Relaxed surfaces of InV3O9 (C2/c)

Miller indices refer to the conventional cell with roughly a = 14.8 Å, b = 7.3 Å, c = 10.6 Å, beta = 126.2°. A slab's termination, or an adsorbate's site, needn't be the most stable one. Unless it was free, the lattice is the bulk crystal's, which may come from another functional.

A (101) slab (6 In, 54 O and 18 V atoms), relaxed in RPBE with the first 36 atoms held:
78
Lattice="7.3565 0 0 0 23.0383 0 0 0 23.044" pbc="T T F"
O 3.451 3.197 10.018
O 0.227 14.716 10.018
O 0.639 4.606 10.089
O 3.678 6.953 10.117
O 6.717 9.301 10.146
O 3.039 16.125 10.089
O 0 18.472 10.117
O 4.318 20.82 10.146
O 3.905 10.71 10.216
O 7.129 22.229 10.216
O 0.983 1.587 10.832
O 2.696 13.106 10.832
V 0.747 -0.002 11.313
V 2.931 11.517 11.313
In 1.839 3.477 11.522
O 1.363 7.793 11.517
V 0.312 9.236 11.522
O 1.363 10.68 11.527
In 1.839 14.996 11.522
O 2.316 19.312 11.517
V 3.366 20.755 11.522
O 2.316 22.199 11.527
V 2.931 6.955 11.731
V 0.747 18.474 11.731
O 2.696 5.366 12.212
O 0.983 16.885 12.212
O 3.905 7.763 12.828
O 7.129 19.282 12.828
O 0 0 12.927
O 6.717 9.172 12.898
O 3.678 11.519 12.927
O 4.318 20.691 12.898
O 3.039 2.347 12.955
O 0.227 3.756 13.026
O 0.639 13.866 12.955
O 3.451 15.276 13.026
O 3.562 2.83 7.326
O 3.742 6.404 7.401
O 3.125 15.979 7.375
O 0.066 17.913 7.396
O 4.782 8.834 7.911
O 6.28 20.299 7.924
V 4.548 7.184 8.524
V 6.506 18.633 8.481
O 4.974 17.727 8.635
V 4.282 2.475 8.713
V 3.997 16.197 8.699
O 4.696 0.74 8.77
O 5.903 3.468 8.858
O 6.092 6.315 8.91
In 5.501 10.472 8.882
O 5.092 14.681 8.923
In 5.545 21.96 8.854
O 6.49 12.239 9.056
V 6.383 4.799 9.803
V 6.213 13.795 9.858
O 5.681 4.904 11.471
O 5.681 13.569 11.573
V 6.213 4.677 13.186
V 6.383 13.674 13.241
O 6.49 6.233 13.988
O 5.092 3.791 14.121
O 6.092 12.158 14.134
In 5.501 8 14.162
O 5.903 15.004 14.186
In 5.545 19.551 14.19
V 3.997 2.276 14.345
V 4.282 15.997 14.331
O 4.696 17.733 14.274
O 4.974 0.746 14.409
V 4.548 11.288 14.52
V 6.506 22.878 14.563
O 4.782 9.638 15.133
O 6.28 21.212 15.12
O 0.066 0.559 15.648
O 3.742 12.069 15.643
O 3.125 2.493 15.669
O 3.562 15.643 15.718

A (101) slab with H added as an adsorbate (1 H, 6 In, 54 O and 18 V atoms, net moment 1 μB), relaxed in RPBE with the first 47 atoms held:
79
Lattice="7.3565 0 0 0 23.0383 0 0 0 23.044" pbc="T T F"
O 3.562 2.83 6.076
O 3.125 15.979 6.125
O 0.066 17.913 6.146
O 3.742 6.404 6.151
O 4.782 8.834 6.661
O 6.28 20.299 6.674
V 6.506 18.633 7.231
V 4.548 7.184 7.274
V 3.997 16.197 7.449
O 4.974 17.727 7.385
O 4.696 0.74 7.52
V 4.282 2.475 7.463
O 5.903 3.468 7.608
In 5.501 10.472 7.632
In 5.545 21.96 7.604
O 6.092 6.315 7.66
O 5.092 14.681 7.673
O 6.49 12.239 7.806
V 6.383 4.799 8.553
V 6.213 13.795 8.608
O 3.451 3.197 8.768
O 0.639 4.606 8.839
O 0.227 14.716 8.768
O 3.039 16.125 8.839
O 3.678 6.953 8.867
O 6.717 9.301 8.896
O 0 18.472 8.867
O 4.318 20.82 8.896
O 3.905 10.71 8.966
O 7.129 22.229 8.966
O 0.983 1.587 9.582
O 2.696 13.106 9.582
V 0.747 -0.002 10.063
V 2.931 11.517 10.063
In 1.839 3.477 10.272
O 1.363 7.793 10.267
V 0.312 9.236 10.272
O 1.363 10.68 10.277
O 5.681 13.569 10.323
In 1.839 14.996 10.272
O 2.316 19.312 10.267
V 3.366 20.755 10.272
O 2.316 22.199 10.277
V 2.931 6.955 10.481
V 0.747 18.474 10.481
O 2.696 5.366 10.962
O 0.983 16.885 10.962
O 5.701 4.908 10.245
O 3.844 7.794 11.625
O 7.173 19.308 11.628
O 2.995 2.266 11.673
O 6.736 9.263 11.672
O 3.649 11.368 11.677
O 0.678 13.831 11.737
O 4.293 20.761 11.678
O 7.32 22.956 11.713
O 0.294 3.896 11.84
O 3.301 15.595 11.75
V 6.203 4.714 11.953
V 6.396 13.695 11.979
O 6.388 6.246 12.774
O 5.839 15.101 12.779
O 5.065 3.748 12.881
In 5.481 8.093 12.887
O 6.017 12.251 12.916
In 5.53 19.559 12.881
V 3.977 2.284 13.042
V 4.237 16.073 13.087
O 5.096 0.808 13.176
V 4.485 11.314 13.294
O 4.654 17.817 13.276
V 6.568 22.908 13.297
O 6.25 21.307 13.813
O 4.783 9.697 13.947
H 0.929 1.327 14.351
O 3.038 2.39 14.351
O 3.609 12.095 14.365
O 3.562 15.553 14.442
O 0.322 0.568 14.478
